Relaxed structures from a DFT study of AlMe3 adsorbed on bare TaC(100)

They can include metastable forms and reference structures, such as a clean host or a free molecule. Learned potentials proposed many of the starting structures, and made any amorphous part.

A slab (AlC55H9Ta52), relaxed in r2SCAN+rVV10 with the first 52 atoms held:
117
Lattice="11.3545 0 0 0 11.3545 0 0 0 28" pbc="T T F"
C 0 0 5
Ta 2.184 0.437 5
C 4.367 0.873 5
Ta 6.551 1.31 5
C 8.734 1.747 5
Ta 10.918 2.184 5
C 1.747 2.62 5
Ta 3.93 3.057 5
C 6.114 3.494 5
Ta 8.298 3.93 5
C 10.481 4.367 5
Ta 1.31 4.804 5
C 3.494 5.241 5
Ta 5.677 5.677 5
C 7.861 6.114 5
Ta 10.044 6.551 5
C 0.873 6.987 5
Ta 3.057 7.424 5
C 5.241 7.861 5
Ta 7.424 8.298 5
C 9.608 8.734 5
Ta 0.437 9.171 5
C 2.62 9.608 5
Ta 4.804 10.044 5
C 6.987 10.481 5
Ta 9.171 10.918 5
Ta 0 0 7.227
C 2.184 0.437 7.227
Ta 4.367 0.873 7.227
C 6.551 1.31 7.227
Ta 8.734 1.747 7.227
C 10.918 2.184 7.227
Ta 1.747 2.62 7.227
C 3.93 3.057 7.227
Ta 6.114 3.494 7.227
C 8.298 3.93 7.227
Ta 10.481 4.367 7.227
C 1.31 4.804 7.227
Ta 3.494 5.241 7.227
C 5.677 5.677 7.227
Ta 7.861 6.114 7.227
C 10.044 6.551 7.227
Ta 0.873 6.987 7.227
C 3.057 7.424 7.227
Ta 5.241 7.861 7.227
C 7.424 8.298 7.227
Ta 9.608 8.734 7.227
C 0.437 9.171 7.227
Ta 2.62 9.608 7.227
C 4.804 10.044 7.227
Ta 6.987 10.481 7.227
C 9.171 10.918 7.227
Ta 2.152 0.429 9.408
Ta 6.555 1.314 9.382
Ta 10.926 2.142 9.405
Ta 3.935 3.061 9.384
Ta 8.295 3.933 9.388
Ta 1.314 4.798 9.382
Ta 5.672 5.675 9.383
Ta 10.036 6.591 9.403
Ta 3.055 7.419 9.379
Ta 7.457 8.306 9.411
Ta 0.392 9.198 9.442
Ta 4.808 10.045 9.384
C 4.362 0.871 9.471
C 8.738 1.743 9.471
C 1.747 2.62 9.471
C 6.115 3.493 9.471
C 10.482 4.367 9.472
C 3.492 5.242 9.472
C 7.86 6.114 9.471
C 0.872 6.992 9.473
C 5.247 7.863 9.472
C 9.606 8.735 9.452
C 2.614 9.602 9.474
C 6.993 10.485 9.472
Ta 9.212 10.89 9.479
C 0.002 11.352 9.452
Ta 4.354 0.879 11.532
Ta 8.719 1.797 11.533
Ta 1.758 2.645 11.532
Ta 6.099 3.493 11.534
Ta 10.488 4.374 11.531
Ta 3.497 5.245 11.534
Ta 7.847 6.09 11.532
Ta 0.89 6.978 11.535
Ta 5.244 7.852 11.534
Ta 2.639 9.59 11.535
Ta 6.934 10.487 11.534
Ta 0.048 0.016 11.624
Ta 9.605 8.687 11.626
C 2.202 0.442 11.703
C 6.548 1.317 11.7
C 10.92 2.197 11.703
C 3.933 3.058 11.718
C 8.296 3.932 11.724
C 1.312 4.802 11.715
C 5.675 5.678 11.715
C 10.045 6.533 11.7
C 3.058 7.421 11.713
C 7.407 8.293 11.706
C 0.452 9.159 11.723
C 4.802 10.046 11.725
C 9.154 10.929 11.739
Al 9.493 10.7 13.739
H 0.963 0.236 13.762
H 9.747 7.744 13.768
C 11.317 0.125 14.203
C 9.475 8.716 14.199
H 11.086 1.1 14.64
H 8.488 8.567 14.643
H 8.08 1.324 14.675
H 7.116 11.214 14.678
C 8.131 0.242 14.844
H 10.209 8.815 15.01
H 0.159 10.772 15.019
H 8.352 0.096 15.908

The free adsorbate (AlC3H9), relaxed in r2SCAN+rVV10:
13
AlC3H9
Al 0.012 -0.011 0.009
C 1.624 -1.079 0.279
H 1.827 -1.184 1.351
H 2.516 -0.621 -0.155
H 1.538 -2.094 -0.116
C -1.738 -0.868 -0.133
H -1.732 -1.925 0.141
H -2.109 -0.809 -1.163
H -2.492 -0.367 0.481
C 0.128 1.934 -0.135
H -0.666 2.44 0.42
H 1.085 2.339 0.202
H 0.006 2.244 -1.18

A slab (AlC55H9Ta52), relaxed in rev-vdW-DF2 with the first 52 atoms held:
117
Lattice="11.3795 0 0 0 11.3795 0 0 0 28.0616" pbc="T T F"
C 0 0 5.011
Ta 2.189 0.438 5.011
C 4.377 0.875 5.011
Ta 6.565 1.313 5.011
C 8.753 1.751 5.011
Ta 10.942 2.189 5.011
C 1.751 2.626 5.011
Ta 3.939 3.064 5.011
C 6.128 3.502 5.011
Ta 8.316 3.939 5.011
C 10.504 4.377 5.011
Ta 1.313 4.815 5.011
C 3.502 5.253 5.011
Ta 5.69 5.69 5.011
C 7.878 6.128 5.011
Ta 10.066 6.565 5.011
C 0.875 7.002 5.011
Ta 3.064 7.44 5.011
C 5.253 7.878 5.011
Ta 7.44 8.316 5.011
C 9.629 8.753 5.011
Ta 0.438 9.191 5.011
C 2.626 9.629 5.011
Ta 4.815 10.066 5.011
C 7.002 10.504 5.011
Ta 9.191 10.942 5.011
Ta 0 0 7.243
C 2.189 0.438 7.243
Ta 4.377 0.875 7.243
C 6.565 1.313 7.243
Ta 8.753 1.751 7.243
C 10.942 2.189 7.243
Ta 1.751 2.626 7.243
C 3.939 3.064 7.243
Ta 6.128 3.502 7.243
C 8.316 3.939 7.243
Ta 10.504 4.377 7.243
C 1.313 4.815 7.243
Ta 3.502 5.253 7.243
C 5.69 5.69 7.243
Ta 7.878 6.128 7.243
C 10.066 6.565 7.243
Ta 0.875 7.002 7.243
C 3.064 7.44 7.243
Ta 5.253 7.878 7.243
C 7.44 8.316 7.243
Ta 9.629 8.753 7.243
C 0.438 9.191 7.243
Ta 2.626 9.629 7.243
C 4.815 10.066 7.243
Ta 7.002 10.504 7.243
C 9.191 10.942 7.243
Ta 2.16 0.431 9.432
Ta 6.566 1.317 9.405
Ta 10.949 2.154 9.425
Ta 3.944 3.065 9.408
Ta 8.313 3.943 9.406
Ta 1.315 4.812 9.41
Ta 5.686 5.687 9.409
Ta 10.058 6.601 9.427
Ta 3.061 7.437 9.406
Ta 7.469 8.323 9.428
Ta 4.812 10.066 9.408
C 0.001 0 9.473
C 4.371 0.873 9.493
C 8.755 1.746 9.495
C 1.752 2.626 9.492
C 6.129 3.5 9.492
C 10.503 4.377 9.494
C 3.5 5.253 9.492
C 7.877 6.127 9.492
C 0.872 7.005 9.491
C 5.257 7.88 9.492
C 9.627 8.756 9.473
Ta 0.401 9.216 9.492
C 2.622 9.625 9.491
C 7.009 10.509 9.495
Ta 9.23 10.917 9.458
Ta 0.003 0.044 11.649
Ta 4.375 0.883 11.564
Ta 8.738 1.76 11.564
Ta 1.764 2.647 11.561
Ta 6.124 3.498 11.564
Ta 10.498 4.372 11.562
Ta 3.514 5.253 11.563
Ta 7.868 6.105 11.561
Ta 0.891 6.956 11.56
Ta 5.262 7.873 11.562
Ta 9.587 8.738 11.648
Ta 2.675 9.624 11.56
Ta 6.987 10.52 11.565
C 2.204 0.443 11.731
C 6.564 1.316 11.737
C 10.941 2.205 11.724
C 3.941 3.063 11.739
C 8.314 3.94 11.739
C 1.315 4.813 11.747
C 5.687 5.689 11.741
C 10.065 6.552 11.73
C 3.067 7.435 11.726
C 7.424 8.311 11.725
C 4.816 10.065 11.747
C 9.177 10.953 11.746
C 0.454 9.181 11.76
H 11.242 1.005 13.792
H 8.645 8.517 13.794
Al 0.11 9.409 13.772
C 0.122 0.024 14.233
C 9.655 8.627 14.233
H 1.112 0.167 14.693
H 1.517 7.416 14.72
H 9.891 7.646 14.673
H 2.491 8.891 14.723
C 1.469 8.506 14.889
H 10.747 11.312 15.036
H 9.465 9.346 15.052
H 1.24 8.656 15.959

A slab (AlC55H9Ta52), relaxed in vdW-DF2 with the first 52 atoms held:
117
Lattice="11.6168 0 0 0 11.6168 0 0 0 28.6468" pbc="T T F"
C 0 0 5.116
Ta 2.235 0.447 5.116
C 4.468 0.893 5.116
Ta 6.702 1.34 5.116
C 8.936 1.787 5.116
Ta 11.17 2.235 5.116
C 1.787 2.68 5.116
Ta 4.021 3.128 5.116
C 6.255 3.575 5.116
Ta 8.49 4.021 5.116
C 10.723 4.468 5.116
Ta 1.34 4.915 5.116
C 3.575 5.362 5.116
Ta 5.808 5.808 5.116
C 8.043 6.255 5.116
Ta 10.276 6.702 5.116
C 0.893 7.148 5.116
Ta 3.128 7.596 5.116
C 5.362 8.043 5.116
Ta 7.596 8.49 5.116
C 9.83 8.936 5.116
Ta 0.447 9.383 5.116
C 2.68 9.83 5.116
Ta 4.915 10.276 5.116
C 7.148 10.723 5.116
Ta 9.383 11.17 5.116
Ta 0 0 7.394
C 2.235 0.447 7.394
Ta 4.468 0.893 7.394
C 6.702 1.34 7.394
Ta 8.936 1.787 7.394
C 11.17 2.235 7.394
Ta 1.787 2.68 7.394
C 4.021 3.128 7.394
Ta 6.255 3.575 7.394
C 8.49 4.021 7.394
Ta 10.723 4.468 7.394
C 1.34 4.915 7.394
Ta 3.575 5.362 7.394
C 5.808 5.808 7.394
Ta 8.043 6.255 7.394
C 10.276 6.702 7.394
Ta 0.893 7.148 7.394
C 3.128 7.596 7.394
Ta 5.362 8.043 7.394
C 7.596 8.49 7.394
Ta 9.83 8.936 7.394
C 0.447 9.383 7.394
Ta 2.68 9.83 7.394
C 4.915 10.276 7.394
Ta 7.148 10.723 7.394
C 9.383 11.17 7.394
Ta 2.199 0.438 9.621
Ta 6.7 1.346 9.586
Ta 11.179 2.192 9.614
Ta 4.028 3.131 9.59
Ta 8.486 4.026 9.587
Ta 1.342 4.912 9.592
Ta 5.804 5.804 9.591
Ta 10.267 6.747 9.615
Ta 3.126 7.591 9.59
Ta 7.63 8.498 9.618
Ta 4.912 10.276 9.589
Ta 9.432 11.14 9.65
C 0.003 0 9.682
C 4.461 0.891 9.71
C 8.936 1.783 9.711
C 1.79 2.682 9.71
C 6.258 3.573 9.711
C 10.722 4.468 9.708
C 3.574 5.363 9.71
C 8.042 6.253 9.71
C 0.891 7.151 9.706
C 5.369 8.045 9.709
C 9.826 8.938 9.682
Ta 0.4 9.413 9.705
C 2.677 9.824 9.707
C 7.153 10.731 9.711
Ta 4.459 0.905 11.809
Ta 8.913 1.797 11.807
Ta 1.806 2.714 11.808
Ta 6.249 3.567 11.811
Ta 10.713 4.457 11.805
Ta 3.597 5.367 11.811
Ta 8.031 6.221 11.807
Ta 0.912 7.089 11.802
Ta 5.384 8.036 11.807
Ta 2.744 9.817 11.803
Ta 7.125 10.749 11.809
Ta 0.007 0.059 11.886
Ta 9.773 8.916 11.885
C 2.249 0.452 11.969
C 6.701 1.343 11.98
C 11.17 2.249 11.968
C 4.023 3.127 11.982
C 8.488 4.022 11.981
C 1.343 4.914 11.989
C 5.807 5.808 11.985
C 10.275 6.689 11.967
C 3.132 7.589 11.965
C 7.582 8.485 11.969
C 4.916 10.274 11.99
C 9.367 11.182 11.976
C 0.465 9.372 12.05
Al 0.11 9.607 14.102
H 11.447 0.942 14.152
H 8.894 8.739 14.154
C 9.889 8.817 14.605
C 0.133 11.609 14.603
H 1.131 0.167 15.015
H 10.109 7.824 15.008
H 1.516 7.615 15.078
H 2.492 9.077 15.073
C 1.475 8.7 15.233
H 9.711 9.499 15.447
H 11.044 11.512 15.439
H 1.24 8.859 16.293
